Relaxed structures: Fm-3m Pt(111) on Pm-3m HoRh(111)

3 cells of Pt(111) on 1 of HoRh(111), with [11-2] along [10-1]; the film is strained by −1.0% and −1.0% in the plane and +1.5% along its normal. The learned potential PET-MAD placed the film on the substrate, for up to three pairs of terminations. DFT then relaxed up to 6 Å on each side of the interface, with the rest of the substrate held and the rest of the film rigid, and the same atoms of each slab alone.

The interface (6 Ho, 18 Pt and 6 Rh atoms), relaxed in r2SCAN+rVV10:
30
Lattice="4.7719 0 0 -2.3859 4.1326 0 0 0 38.4" pbc="T T F"
Ho -2.386 4.132 7.112
Rh -0.002 2.752 8.174
Ho 2.385 1.374 9.079
Rh 2.386 4.13 9.994
Ho 0.001 2.753 11.06
Rh 2.384 1.376 12.018
Ho 4.771 0 13.025
Rh 0.002 2.754 13.972
Ho 2.391 1.375 14.922
Rh -2.38 4.131 15.838
Ho 0.007 2.755 17.174
Rh 2.391 1.378 17.507
Pt -0.772 1.38 19.647
Pt 1.599 2.773 19.649
Pt 1.593 0 19.659
Pt 0.792 1.383 21.997
Pt -1.581 2.758 21.994
Pt 0.799 4.127 21.997
Pt 0.012 0.011 24.284
Pt 2.397 1.39 24.289
Pt 0.011 2.766 24.3
Pt 1.614 0.03 26.566
Pt -0.772 1.408 26.566
Pt 1.614 2.785 26.566
Pt 3.205 0.029 28.85
Pt 0.819 1.406 28.85
Pt -1.567 2.784 28.85
Pt 0.021 0.031 31.173
Pt 2.407 1.409 31.173
Pt 0.021 2.786 31.173

The slab of Pm-3m HoRh(111) alone (6 Ho and 6 Rh atoms), relaxed in r2SCAN+rVV10:
12
Lattice="4.7719 0 0 -2.3859 4.1326 0 0 0 24" pbc="T T F"
Ho -2.386 4.132 6.776
Rh -0.002 2.752 7.838
Ho 2.385 1.374 8.743
Rh 2.386 4.13 9.658
Ho 0.001 2.753 10.724
Rh 2.384 1.376 11.682
Ho 4.768 0.002 12.679
Rh -0.005 2.757 13.639
Ho 2.383 1.379 14.561
Rh 4.763 0.005 15.575
Ho -0.003 2.757 16.65
Rh 2.385 1.379 17.076

The strained slab of Fm-3m Pt(111) alone (18 Pt atoms), relaxed in r2SCAN+rVV10:
18
Lattice="4.7719 0 0 -2.3859 4.1326 0 0 0 25.6" pbc="T T F"
Pt 3.975 1.366 7.08
Pt 1.589 2.744 7.08
Pt -0.796 4.121 7.08
Pt 0.789 1.357 9.39
Pt 3.175 2.734 9.39
Pt 0.789 4.112 9.39
Pt 0.007 0 11.668
Pt 2.393 1.377 11.668
Pt 0.007 2.755 11.668
Pt 1.608 0.013 13.941
Pt -0.778 1.391 13.941
Pt 1.608 2.768 13.941
Pt 3.198 0.011 16.225
Pt 0.812 1.389 16.225
Pt -1.574 2.766 16.225
Pt 0.015 0.014 18.548
Pt 2.401 1.391 18.548
Pt 0.015 2.769 18.548

The interface (6 Ho, 18 Pt and 6 Rh atoms), relaxed in r2SCAN+rVV10:
30
Lattice="4.7719 0 0 -2.3859 4.1326 0 0 0 38.4" pbc="T T F"
Rh 0.001 2.742 7.096
Ho 2.388 1.371 7.529
Rh 2.387 4.129 8.654
Ho 0.003 2.752 9.686
Rh 2.387 1.375 10.616
Ho -2.384 4.131 11.604
Rh -0.008 2.763 12.626
Ho 2.377 1.387 13.545
Rh 4.761 0.012 14.511
Ho -0.015 2.778 15.564
Rh 2.362 1.434 16.38
Ho -0.008 0.025 17.45
Pt 0.368 2.455 18.943
Pt 2.693 1.036 19.123
Pt -1.906 3.631 19.917
Pt -0.38 1.014 21.899
Pt 1.995 2.3 21.977
Pt -0.279 3.728 21.957
Pt 1.224 0.97 24.253
Pt -1.152 2.345 24.255
Pt 1.235 3.729 24.263
Pt 2.818 0.987 26.539
Pt 0.432 2.365 26.539
Pt -1.954 3.742 26.539
Pt -0.363 0.986 28.823
Pt 2.023 2.363 28.823
Pt -0.363 3.74 28.823
Pt 1.225 0.988 31.147
Pt -1.161 2.365 31.147
Pt 1.225 3.743 31.147

The slab of Pm-3m HoRh(111) alone (6 Ho and 6 Rh atoms), relaxed in r2SCAN+rVV10:
12
Lattice="4.7719 0 0 -2.3859 4.1326 0 0 0 24" pbc="T T F"
Rh 0.001 2.742 6.781
Ho 2.388 1.371 7.214
Rh 2.387 4.129 8.338
Ho 0.003 2.752 9.371
Rh 2.387 1.375 10.301
Ho -2.384 4.131 11.289
Rh -0.001 2.756 12.287
Ho 2.382 1.381 13.229
Rh 4.767 0.004 14.252
Ho -0.002 2.758 15.165
Rh 2.385 1.38 16.048
Ho 4.769 0.004 17.052
